Relaxed structures: I4/mmm ZrAl3(101) on F-43m LiZnP(110)

2 cells of ZrAl3(101) on 3 of LiZnP(110), with [010] along [1-10]; the film is strained by +0.7% and −3.2% in the plane and +0.9% along its normal. The learned potential PET-MAD placed the film on the substrate, for up to three pairs of terminations. DFT then relaxed up to 6 Å on each side of the interface, with the rest of the substrate held and the rest of the film rigid, and the same atoms of each slab alone.

The interface (36 Al, 33 Li, 33 P, 33 Zn and 12 Zr atoms), relaxed in r2SCAN+rVV10:
147
Lattice="4.023 0 0 0 17.0683 0 0 0 46.08" pbc="T T F"
Li 0.002 5.625 6.553
Li 0.002 11.315 6.553
Li 0.002 17.004 6.553
P 2.013 1.413 6.745
P 2.013 7.103 6.745
P 2.013 12.792 6.745
Zn 0 2.505 7.186
Zn 0 8.194 7.186
Zn 0 13.884 7.186
Zn 2.013 0.046 8.74
P 0.001 4.305 8.739
Zn 2.013 5.736 8.74
P 0.001 9.994 8.739
Zn 2.013 11.425 8.74
P 0.001 15.683 8.739
Li 2.012 2.892 8.842
Li 2.012 8.582 8.842
Li 2.012 14.271 8.842
P 2.012 1.417 10.797
Zn 0 2.832 10.79
Li 0.002 5.682 10.78
P 2.012 7.106 10.797
Zn 0 8.521 10.79
Li 0.002 11.372 10.78
P 2.012 12.796 10.797
Zn 0 14.21 10.79
Li 0.002 17.061 10.78
Zn 2.011 0 12.785
Li 2.011 2.845 12.785
P 0 4.267 12.785
Zn 2.011 5.689 12.785
Li 2.011 8.534 12.785
P 0 9.957 12.785
Zn 2.011 11.379 12.785
Li 2.011 14.224 12.785
P 0 15.646 12.785
Li 0 0 14.797
P 2.011 1.422 14.797
Zn 0 2.845 14.797
Li 0 5.689 14.797
P 2.011 7.112 14.797
Zn 0 8.534 14.797
Li 0 11.379 14.797
P 2.011 12.801 14.797
Zn 0 14.224 14.797
Zn 2.011 0 16.808
Li 2.011 2.845 16.808
P 0 4.267 16.808
Zn 2.011 5.689 16.808
Li 2.011 8.534 16.808
P 0 9.957 16.808
Zn 2.011 11.379 16.808
Li 2.011 14.224 16.808
P 0 15.646 16.808
Li 0 0 18.82
P 2.011 1.422 18.82
Zn 0 2.845 18.82
Li 0 5.689 18.82
P 2.011 7.112 18.82
Zn 0 8.534 18.82
Li 0 11.379 18.82
P 2.011 12.801 18.82
Zn 0 14.224 18.82
Zn 2.011 0 20.831
Li 2.011 2.845 20.831
P 0 4.267 20.831
Zn 2.011 5.689 20.831
Li 2.011 8.534 20.831
P 0 9.957 20.831
Zn 2.011 11.379 20.831
Li 2.011 14.224 20.831
P 0 15.646 20.831
Li 4.022 5.745 22.722
Li 4.022 0.003 22.829
P 2.011 1.417 22.823
Zn 4.022 2.813 22.766
P 2.011 7.153 22.847
Zn 4.022 8.584 22.907
Li 4.022 11.348 22.91
P 2.011 12.809 22.891
Zn 4.022 14.239 22.87
P 4.022 4.255 24.644
Zn 2.01 5.5 24.632
Zn 2.01 0.104 24.887
Li 2.01 2.823 24.852
Zn 2.01 11.341 24.906
Li 2.01 14.308 24.871
P 4.022 15.791 24.918
Li 2.01 8.493 25.041
P 4.022 9.901 24.975
Li 4.022 6.667 25.558
Zn 4.02 3.335 26.843
P 2.009 12.84 26.81
P 2.011 6.665 26.872
Zn 4.02 14.5 26.921
Li 4.021 0.318 26.992
P 2.009 1.729 27.022
Zn 4.015 8.779 27.277
Li 2.004 10.514 27.706
Al 2.008 3.709 28.473
Al 4.017 12.146 28.555
Zr 4.019 5.831 28.676
Zr 2.007 14.271 28.988
Al 2.006 7.893 29.102
Al 4.018 16.168 29.329
Zr 2.007 1.027 29.681
Zr 4.018 9.656 29.888
Al 4.019 3.176 30.282
Al 2.006 11.724 30.433
Al 2.007 5.276 30.724
Al 4.018 13.725 30.859
Al 4.018 7.271 31.185
Al 2.006 15.815 31.283
Al 4.018 0.807 31.733
Al 2.006 9.307 31.797
Al 2.007 2.778 32.215
Al 4.018 11.301 32.303
Zr 4.018 4.925 32.729
Zr 2.007 13.475 32.828
Al 2.006 6.815 33.232
Al 4.018 15.367 33.277
Zr 2.006 0.208 33.673
Zr 4.018 8.713 33.677
Al 4.02 2.319 34.221
Al 2.008 10.853 34.221
Al 2.007 4.298 34.69
Al 4.019 12.832 34.69
Al 4.016 6.377 35.213
Al 2.005 14.911 35.213
Al 2.005 8.422 35.724
Al 4.017 16.957 35.724
Al 2.006 1.872 36.185
Al 4.018 10.406 36.185
Zr 4.018 4 36.644
Zr 2.007 12.534 36.644
Al 2.005 5.887 37.178
Al 4.016 14.421 37.178
Zr 4.018 7.825 37.662
Zr 2.006 16.36 37.662
Al 4.016 1.453 38.096
Al 2.005 9.987 38.096
Al 2.003 3.391 38.641
Al 4.015 11.925 38.641
Al 4.019 5.331 39.234
Al 2.007 13.866 39.234
Al 2.007 7.12 39.6
Al 4.018 15.654 39.6

The strained slab of I4/mmm ZrAl3(101) alone (36 Al and 12 Zr atoms), relaxed in r2SCAN+rVV10:
48
Lattice="4.023 0 0 0 17.0683 0 0 0 25.6" pbc="T T F"
Al 2.005 3.735 7.279
Al 4.016 12.269 7.279
Zr 4.016 5.735 7.579
Zr 2.005 14.269 7.579
Al 2.005 7.697 7.952
Al 4.016 16.231 7.952
Zr 2.005 1.083 8.451
Zr 4.016 9.617 8.451
Al 4.016 3.212 9.038
Al 2.005 11.746 9.038
Al 2.005 5.261 9.524
Al 4.016 13.795 9.524
Al 4.016 7.285 9.939
Al 2.004 15.819 9.939
Al 4.016 0.788 10.432
Al 2.005 9.322 10.432
Al 2.005 2.783 10.952
Al 4.016 11.318 10.952
Zr 4.016 4.941 11.516
Zr 2.005 13.475 11.516
Al 2.004 6.84 11.964
Al 4.016 15.374 11.964
Zr 2.004 0.21 12.374
Zr 4.016 8.745 12.374
Al 4.018 2.34 12.933
Al 2.006 10.874 12.933
Al 2.005 4.319 13.402
Al 4.017 12.853 13.402
Al 4.014 6.398 13.925
Al 2.003 14.932 13.925
Al 2.003 8.443 14.436
Al 4.015 16.977 14.436
Al 2.004 1.893 14.897
Al 4.016 10.427 14.897
Zr 4.016 4.021 15.356
Zr 2.005 12.555 15.356
Al 2.003 5.908 15.89
Al 4.014 14.442 15.89
Zr 4.016 7.846 16.374
Zr 2.005 16.381 16.374
Al 4.014 1.474 16.807
Al 2.003 10.008 16.807
Al 2.001 3.412 17.352
Al 4.013 11.946 17.352
Al 4.017 5.352 17.946
Al 2.005 13.886 17.946
Al 2.005 7.141 18.312
Al 4.016 15.675 18.312

The interface (36 Al, 33 Li, 33 P, 33 Zn and 12 Zr atoms), relaxed in r2SCAN+rVV10:
147
Lattice="4.023 0 0 0 17.0683 0 0 0 46.08" pbc="T T F"
Li 0.002 5.625 6.568
Li 0.002 11.315 6.568
Li 0.002 17.004 6.568
P 2.013 1.413 6.759
P 2.013 7.103 6.759
P 2.013 12.792 6.759
Zn 0 2.505 7.201
Zn 0 8.194 7.201
Zn 0 13.884 7.201
Zn 2.013 0.046 8.755
P 0.001 4.305 8.754
Zn 2.013 5.736 8.755
P 0.001 9.994 8.754
Zn 2.013 11.425 8.755
P 0.001 15.683 8.754
Li 2.012 2.892 8.857
Li 2.012 8.582 8.857
Li 2.012 14.271 8.857
P 2.012 1.417 10.811
Zn 0 2.832 10.804
Li 0.002 5.682 10.795
P 2.012 7.106 10.811
Zn 0 8.521 10.804
Li 0.002 11.372 10.795
P 2.012 12.796 10.811
Zn 0 14.21 10.804
Li 0.002 17.061 10.795
Zn 2.011 0 12.8
Li 2.011 2.845 12.8
P 0 4.267 12.8
Zn 2.011 5.689 12.8
Li 2.011 8.534 12.8
P 0 9.957 12.8
Zn 2.011 11.379 12.8
Li 2.011 14.224 12.8
P 0 15.646 12.8
Li 0 0 14.811
P 2.011 1.422 14.811
Zn 0 2.845 14.811
Li 0 5.689 14.811
P 2.011 7.112 14.811
Zn 0 8.534 14.811
Li 0 11.379 14.811
P 2.011 12.801 14.811
Zn 0 14.224 14.811
Zn 2.011 0 16.823
Li 2.011 2.845 16.823
P 0 4.267 16.823
Zn 2.011 5.689 16.823
Li 2.011 8.534 16.823
P 0 9.957 16.823
Zn 2.011 11.379 16.823
Li 2.011 14.224 16.823
P 0 15.646 16.823
Li 0 0 18.834
P 2.011 1.422 18.834
Zn 0 2.845 18.834
Li 0 5.689 18.834
P 2.011 7.112 18.834
Zn 0 8.534 18.834
Li 0 11.379 18.834
P 2.011 12.801 18.834
Zn 0 14.224 18.834
Zn 2.011 0 20.846
Li 2.011 2.845 20.846
P 0 4.267 20.846
Zn 2.011 5.689 20.846
Li 2.011 8.534 20.846
P 0 9.957 20.846
Zn 2.011 11.379 20.846
Li 2.011 14.224 20.846
P 0 15.646 20.846
Li 0 11.455 22.741
P 2.011 7.108 22.813
Zn 0 8.475 22.751
P 2.012 1.395 22.903
Zn 4.023 2.865 22.922
Li 4.022 5.663 22.869
P 2.012 12.86 22.865
Zn 0.001 14.264 22.898
Li 0 17.058 22.9
Li 2.011 8.547 24.719
P 0 9.993 24.66
Zn 2.012 11.328 24.705
Zn 2.01 5.639 24.847
P 4.022 4.3 24.853
Zn 2.013 17.011 24.894
Li 2.01 2.873 24.979
Li 2.013 14.128 25.008
P 0.002 15.56 25.023
Zn 4.02 8.585 26.548
Li 0.004 11.277 26.658
P 2.01 7.241 26.765
P 2.015 1.377 26.943
Li 0 5.64 26.941
P 2.015 12.579 27.013
Li 0.003 16.869 27.04
Zn 0.003 14.068 27.264
Zn 2.015 4.098 28.124
Al 0.004 2.282 28.269
Al 2.018 10.575 28.399
Al 2.016 0.179 29.042
Al 0.006 8.868 29.028
Al 2.016 6.764 29.236
Al 0.004 15.408 29.541
Zr 2.016 13.252 29.754
Zr 0.004 4.588 29.971
Al 0.005 11.312 30.347
Al 2.016 2.697 30.448
Zr 0.004 0.841 30.94
Zr 2.016 9.398 30.91
Al 0.004 7.218 31.302
Al 2.016 15.741 31.433
Al 2.016 5.249 31.839
Al 0.005 13.747 31.801
Al 2.016 11.781 32.297
Al 0.004 3.211 32.36
Al 0.005 9.664 32.839
Al 2.016 1.129 32.866
Al 2.016 7.655 33.336
Al 0.004 16.184 33.362
Zr 0.005 5.551 33.871
Zr 2.016 14.071 33.862
Al 2.017 3.636 34.309
Al 0.005 12.17 34.309
Zr 0.004 1.733 34.745
Zr 2.016 10.267 34.745
Al 0.004 8.105 35.275
Al 2.015 16.639 35.275
Al 2.016 6.084 35.83
Al 0.005 14.618 35.83
Al 0.004 4.1 36.302
Al 2.016 12.634 36.302
Al 2.015 2.113 36.701
Al 0.004 10.648 36.701
Al 0.002 0.039 37.1
Al 2.013 8.573 37.1
Zr 0.004 6.447 37.814
Zr 2.016 14.981 37.814
Al 2.015 4.517 38.407
Al 0.003 13.051 38.407
Zr 0.003 2.572 38.625
Zr 2.014 11.106 38.625
Al 2.014 0.633 39.018
Al 0.003 9.167 39.018
Al 2.013 7.669 39.59
Al 0.002 16.203 39.59

The strained slab of I4/mmm ZrAl3(101) alone (36 Al and 12 Zr atoms), relaxed in r2SCAN+rVV10:
48
Lattice="4.023 0 0 0 17.0683 0 0 0 25.6" pbc="T T F"
Al 0.009 2.02 7.208
Al 2.02 10.554 7.208
Al 2.02 0.089 7.793
Al 0.009 8.623 7.793
Al 2.02 6.797 8.275
Al 0.009 15.332 8.275
Zr 0.009 4.656 8.622
Zr 2.02 13.19 8.622
Al 2.02 2.696 9.082
Al 0.009 11.23 9.082
Zr 0.009 0.806 9.799
Zr 2.02 9.34 9.799
Al 0.009 7.23 10.222
Al 2.02 15.764 10.222
Al 2.02 5.22 10.608
Al 0.009 13.754 10.608
Al 0.009 3.228 11.112
Al 2.02 11.762 11.112
Al 2.02 1.17 11.681
Al 0.008 9.704 11.681
Al 2.02 7.665 12.197
Al 0.008 16.199 12.197
Zr 0.009 5.548 12.688
Zr 2.02 14.082 12.688
Al 2.021 3.66 13.142
Al 0.009 12.195 13.142
Zr 0.008 1.758 13.578
Zr 2.02 10.292 13.578
Al 0.008 8.129 14.108
Al 2.019 16.663 14.108
Al 2.02 6.108 14.663
Al 0.009 14.643 14.663
Al 0.008 4.124 15.135
Al 2.019 12.658 15.135
Al 2.019 2.138 15.534
Al 0.007 10.672 15.534
Al 0.005 0.063 15.933
Al 2.017 8.597 15.933
Zr 0.008 6.471 16.647
Zr 2.02 15.005 16.647
Al 2.019 4.541 17.239
Al 0.007 13.075 17.239
Zr 0.007 2.596 17.458
Zr 2.018 11.13 17.458
Al 2.018 0.657 17.852
Al 0.007 9.191 17.852
Al 2.017 7.693 18.423
Al 0.005 16.228 18.423

The interface (36 Al, 33 Li, 33 P, 33 Zn and 12 Zr atoms), relaxed in r2SCAN+rVV10:
147
Lattice="4.023 0 0 0 17.0683 0 0 0 48" pbc="T T F"
Li 0.002 5.625 7.369
Li 0.002 11.315 7.369
Li 0.002 17.004 7.369
P 2.013 1.413 7.56
P 2.013 7.103 7.56
P 2.013 12.792 7.56
Zn 0 2.505 8.002
Zn 0 8.194 8.002
Zn 0 13.884 8.002
Zn 2.013 0.046 9.555
P 0.001 4.305 9.555
Zn 2.013 5.736 9.555
P 0.001 9.994 9.555
Zn 2.013 11.425 9.555
P 0.001 15.683 9.555
Li 2.012 2.892 9.657
Li 2.012 8.582 9.657
Li 2.012 14.271 9.657
P 2.012 1.417 11.612
Zn 0 2.832 11.605
Li 0.002 5.682 11.595
P 2.012 7.106 11.612
Zn 0 8.521 11.605
Li 0.002 11.372 11.595
P 2.012 12.796 11.612
Zn 0 14.21 11.605
Li 0.002 17.061 11.595
Zn 2.011 0 13.6
Li 2.011 2.845 13.6
P 0 4.267 13.6
Zn 2.011 5.689 13.6
Li 2.011 8.534 13.6
P 0 9.957 13.6
Zn 2.011 11.379 13.6
Li 2.011 14.224 13.6
P 0 15.646 13.6
Li 0 0 15.612
P 2.011 1.422 15.612
Zn 0 2.845 15.612
Li 0 5.689 15.612
P 2.011 7.112 15.612
Zn 0 8.534 15.612
Li 0 11.379 15.612
P 2.011 12.801 15.612
Zn 0 14.224 15.612
Zn 2.011 0 17.623
Li 2.011 2.845 17.623
P 0 4.267 17.623
Zn 2.011 5.689 17.623
Li 2.011 8.534 17.623
P 0 9.957 17.623
Zn 2.011 11.379 17.623
Li 2.011 14.224 17.623
P 0 15.646 17.623
Li 0 0 19.635
P 2.011 1.422 19.635
Zn 0 2.845 19.635
Li 0 5.689 19.635
P 2.011 7.112 19.635
Zn 0 8.534 19.635
Li 0 11.379 19.635
P 2.011 12.801 19.635
Zn 0 14.224 19.635
Zn 2.011 0 21.646
Li 2.011 2.845 21.646
P 0 4.267 21.646
Zn 2.011 5.689 21.646
Li 2.011 8.534 21.646
P 0 9.957 21.646
Zn 2.011 11.379 21.646
Li 2.011 14.224 21.646
P 0 15.646 21.646
Li 0.049 0.024 23.631
P 2.055 1.466 23.646
Li 3.951 11.401 23.619
P 1.981 12.812 23.61
Zn 0.053 2.853 23.655
Li 4.009 5.637 23.702
P 1.978 7.065 23.685
Zn 3.943 8.505 23.658
Zn 0.03 14.263 23.677
Zn 2.098 16.996 25.526
Li 1.81 8.546 25.645
P 3.809 9.959 25.636
Zn 1.771 11.375 25.55
Li 2.13 14.225 25.611
P 0.07 15.713 25.632
Li 2.195 2.754 25.689
P 0.1 4.199 25.783
Zn 2.002 5.677 25.767
P 1.46 12.849 27.449
Zn 0.411 2.547 27.529
P 1.754 7.187 27.643
Li 3.495 11.392 27.57
Zn 3.725 8.606 27.698
P 2.419 1.147 27.876
Li 1.207 15.6 27.854
Li 3.916 5.601 28.04
Zn 3.295 13.846 28.733
Al 3.071 3.156 29.536
Al 1.321 11.788 29.531
Al 3.351 9.981 30
Al 1.136 1.401 30.063
Zr 1.297 7.818 30.154
Zr 3.159 16.399 30.299
Al 1.199 14.447 30.656
Al 3.225 5.925 30.805
Zr 1.145 4.022 31.299
Zr 3.268 12.544 31.406
Al 3.156 1.867 31.901
Al 1.264 10.38 31.897
Al 3.268 8.363 32.25
Al 1.183 16.851 32.28
Al 1.221 6.382 32.725
Al 3.212 14.916 32.745
Al 3.203 4.332 33.262
Al 1.23 12.864 33.302
Al 1.189 2.315 33.759
Al 3.251 10.82 33.782
Zr 3.214 0.166 34.271
Zr 1.232 8.69 34.284
Al 3.234 6.79 34.732
Al 1.207 15.334 34.753
Zr 1.214 4.898 35.207
Zr 3.226 13.432 35.207
Al 3.226 2.769 35.708
Al 1.214 11.304 35.708
Al 1.215 0.757 36.189
Al 3.227 9.291 36.189
Al 1.213 7.227 36.747
Al 3.225 15.761 36.747
Al 3.225 5.223 37.252
Al 1.213 13.757 37.252
Al 1.213 3.214 37.656
Al 3.225 11.749 37.656
Zr 3.226 1.102 38.086
Zr 1.215 9.636 38.086
Al 3.225 7.735 38.807
Al 1.214 16.269 38.807
Zr 1.212 5.777 39.23
Zr 3.224 14.312 39.23
Al 3.226 3.626 39.562
Al 1.215 12.161 39.562
Al 1.213 1.787 40.078
Al 3.225 10.321 40.078
Al 1.216 8.351 40.707
Al 3.227 16.885 40.707

The strained slab of I4/mmm ZrAl3(101) alone (36 Al and 12 Zr atoms), relaxed in r2SCAN+rVV10:
48
Lattice="4.023 0 0 0 17.0683 0 0 0 25.6" pbc="T T F"
Al 3.216 2.85 7.224
Al 1.205 11.384 7.223
Al 1.205 1.296 7.616
Al 3.216 9.831 7.616
Zr 1.205 7.868 8.083
Zr 3.216 16.402 8.083
Al 3.216 5.902 8.386
Al 1.205 14.435 8.386
Zr 1.205 3.979 8.99
Zr 3.216 12.513 8.99
Al 3.216 1.841 9.661
Al 1.205 10.375 9.661
Al 3.216 8.336 10.014
Al 1.205 16.87 10.014
Al 1.205 6.337 10.45
Al 3.216 14.87 10.45
Al 3.216 4.321 10.96
Al 1.205 12.855 10.96
Al 1.205 2.31 11.495
Al 3.216 10.844 11.495
Zr 3.217 0.142 11.999
Zr 1.205 8.676 11.999
Al 3.216 6.779 12.46
Al 1.205 15.313 12.46
Zr 1.205 4.891 12.921
Zr 3.216 13.426 12.921
Al 3.216 2.763 13.422
Al 1.205 11.297 13.422
Al 1.206 0.751 13.903
Al 3.217 9.285 13.903
Al 1.204 7.22 14.461
Al 3.215 15.755 14.461
Al 3.215 5.217 14.966
Al 1.204 13.751 14.966
Al 1.204 3.208 15.369
Al 3.215 11.742 15.369
Zr 3.217 1.096 15.8
Zr 1.205 9.63 15.8
Al 3.216 7.728 16.521
Al 1.204 16.262 16.521
Zr 1.203 5.771 16.944
Zr 3.215 14.305 16.944
Al 3.217 3.62 17.276
Al 1.205 12.154 17.276
Al 1.204 1.781 17.792
Al 3.215 10.315 17.792
Al 1.206 8.345 18.421
Al 3.218 16.879 18.421
